Relaxed structures: MgIn2SeSTe2

The Mg and In atoms of MgIn2SeSTe2 were arranged in different patterns on the sites that they share. All patterns used one cell of 14 atoms with 6 of these sites, and the atoms and the lattice relaxed.

MgIn2SeSTe2 (P1), P1 order with 67% unlike pairs, relaxed in HSE06 (our DFT code):
14
Lattice="-4.8644 3.3537 4.4005 4.7847 -3.5388 4.459 4.9456 6.9055 -0.0196" pbc="T T T"
Te 6.197 5.683 2.149
In 1.466 6.727 2.141
Te 3.985 2.594 2.242
In 0.054 -0.118 4.427
Mg 2.357 3.348 4.413
Mg 9.654 3.354 4.433
Se 2.511 5.958 4.416
In -2.297 6.781 4.388
Se 4.863 -0.941 4.455
S 0.079 2.393 4.492
S 7.376 2.4 4.511
Te 3.685 2.138 6.589
In -1.047 3.182 6.58
Te 1.472 -0.951 6.682

MgIn2SeSTe2 (P1), P1 order with 67% unlike pairs, relaxed in PBEsol (VASP):
14
Lattice="-4.7907 3.2911 4.3413 4.6908 -3.4819 4.3823 4.9091 6.8548 -0.0365" pbc="T T T"
Te 6.135 5.561 2.091
In 1.462 6.666 2.095
Te 4.019 2.609 2.213
S 0.035 2.389 4.347
S 7.231 2.43 4.349
Mg 2.318 3.324 4.336
Mg 9.513 3.365 4.339
In -2.236 6.694 4.32
Se 4.751 -0.886 4.442
In 0.051 -0.12 4.359
Se 2.465 5.928 4.404
Te 3.63 2.038 6.471
In -1.042 3.144 6.475
Te 1.515 -0.914 6.594

MgIn2SeSTe2 (P1), P1 order with 67% unlike pairs, relaxed in r2SCAN (our DFT code):
14
Lattice="-4.8549 3.3479 4.3995 4.7663 -3.5263 4.4431 4.9562 6.9221 -0.0188" pbc="T T T"
Te 6.204 5.692 2.142
In 1.476 6.738 2.139
Te 3.997 2.608 2.246
In 0.051 -0.112 4.419
Mg 2.351 3.362 4.405
Mg 9.64 3.386 4.417
Se 2.517 5.969 4.423
In -2.281 6.786 4.388
Se 4.85 -0.93 4.454
S 0.072 2.407 4.465
S 7.361 2.431 4.478
Te 3.681 2.141 6.573
In -1.046 3.188 6.57
Te 1.475 -0.942 6.677

MgIn2SeSTe2 (Cm), relaxed in HSE06 (our DFT code):
{"group": "Cm", "cell": {"a": 8.752, "b": 8.335, "c": 7.469, "beta": 125.3}, "sites": [["In", "4b", 0.2515, 0.2466, 0.9979], ["Mg", "2a", 0.2359, 0, 0.4516], ["S", "2a", 0.367, 0, 0.2367], ["Se", "2a", 0.3756, 0.5, 0.2568], ["Te", "4b", 0.3624, 0.2717, 0.7169]]}

MgIn2SeSTe2 (Cm), relaxed in PBEsol (VASP):
{"group": "Cm", "cell": {"a": 8.665, "b": 8.314, "c": 7.311, "beta": 125.94}, "sites": [["In", "4b", 0.2566, 0.2462, 0.0014], ["Mg", "2a", 0.2728, 0, 0.5488], ["S", "2a", 0.1278, 0, 0.7532], ["Se", "2a", 0.1363, 0.5, 0.7338], ["Te", "4b", 0.152, 0.2794, 0.2934]]}

MgIn2SeSTe2 (Cm), relaxed in r2SCAN (our DFT code):
{"group": "Cm", "cell": {"a": 8.743, "b": 8.359, "c": 7.452, "beta": 125.5}, "sites": [["In", "4b", 0.2569, 0.2464, 0.0017], ["Mg", "2a", 0.2727, 0, 0.5486], ["S", "2a", 0.1382, 0, 0.7604], ["Se", "2a", 0.1334, 0.5, 0.7417], ["Te", "4b", 0.148, 0.2724, 0.2856]]}

MgIn2SeSTe2 (Pc), relaxed in PBEsol (VASP):
{"group": "Pc", "cell": {"a": 7.243, "b": 8.427, "c": 8.735, "beta": 126.65}, "sites": [["In", "2a", 0.4678, 0.2521, 0.9879], ["In", "2a", 0.9978, 0.0043, 0.9978], ["Mg", "2a", 0.0026, 0.4932, 0.0005], ["S", "2a", 0.2409, 0.2473, 0.1197], ["Se", "2a", 0.2568, 0.2473, 0.6171], ["Te", "2a", 0.6973, 0.0413, 0.5977], ["Te", "2a", 0.7114, 0.4709, 0.6054]]}

MgIn2SeSTe2 (Pc), relaxed in r2SCAN (our DFT code):
{"group": "Pc", "cell": {"a": 7.352, "b": 8.511, "c": 8.851, "beta": 126.57}, "sites": [["In", "2a", 0.4664, 0.2535, 0.9871], ["In", "2a", 0.9999, 0.0039, 0.9987], ["Mg", "2a", 0.0007, 0.4931, 0.9994], ["S", "2a", 0.2339, 0.2479, 0.1099], ["Se", "2a", 0.2495, 0.2482, 0.62], ["Te", "2a", 0.7053, 0.0331, 0.602], ["Te", "2a", 0.7188, 0.4777, 0.609]]}

MgIn2SeSTe2 (P1), P1 order with 50% unlike pairs, relaxed in HSE06 (our DFT code):
14
Lattice="-4.9351 3.3833 4.3714 4.8237 -3.6206 4.4347 4.8941 6.8451 0.1663" pbc="T T T"
Mg 1.431 6.629 2.239
Te 3.919 2.547 2.277
Te 6.08 5.646 2.313
Se 4.792 -1.02 4.51
S 0.016 2.363 4.513
Mg 9.562 3.197 4.535
S 7.294 2.302 4.605
In 2.406 3.248 4.561
Se 2.377 5.865 4.564
In 4.919 6.619 4.663
In -1.16 3.135 6.618
Te 1.399 -1.091 6.696
Te 3.642 2.01 6.712
In 2.327 3.235 8.83

MgIn2SeSTe2 (P1), P1 order with 50% unlike pairs, relaxed in PBEsol (VASP):
14
Lattice="-4.8244 3.3033 4.327 4.6948 -3.536 4.367 4.8671 6.8145 0.1564" pbc="T T T"
Te 3.964 2.59 2.243
Mg 1.457 6.554 2.216
Te 6.014 5.571 2.258
S 0 2.361 4.383
S 7.106 2.381 4.45
Mg 9.377 3.266 4.448
Se 4.649 -0.934 4.501
In 2.395 3.229 4.504
Se 2.339 5.849 4.578
In 4.888 6.594 4.604
In -1.127 3.112 6.521
Te 1.429 -1.062 6.637
Te 3.592 1.921 6.633
In 2.3 3.229 8.711

MgIn2SeSTe2 (P1), P1 order with 50% unlike pairs, relaxed in r2SCAN (our DFT code):
14
Lattice="-4.9217 3.374 4.3735 4.7997 -3.6041 4.4195 4.9059 6.8628 0.1663" pbc="T T T"
Mg 1.445 6.634 2.24
Te 3.939 2.564 2.275
Te 6.086 5.66 2.304
Se 4.773 -1.003 4.508
S 0.008 2.375 4.485
Mg 9.541 3.237 4.52
S 7.271 2.339 4.578
In 2.406 3.258 4.555
Se 2.379 5.881 4.57
In 4.926 6.643 4.658
In -1.155 3.141 6.607
Te 1.392 -1.089 6.695
Te 3.642 2.01 6.706
In 2.324 3.255 8.817
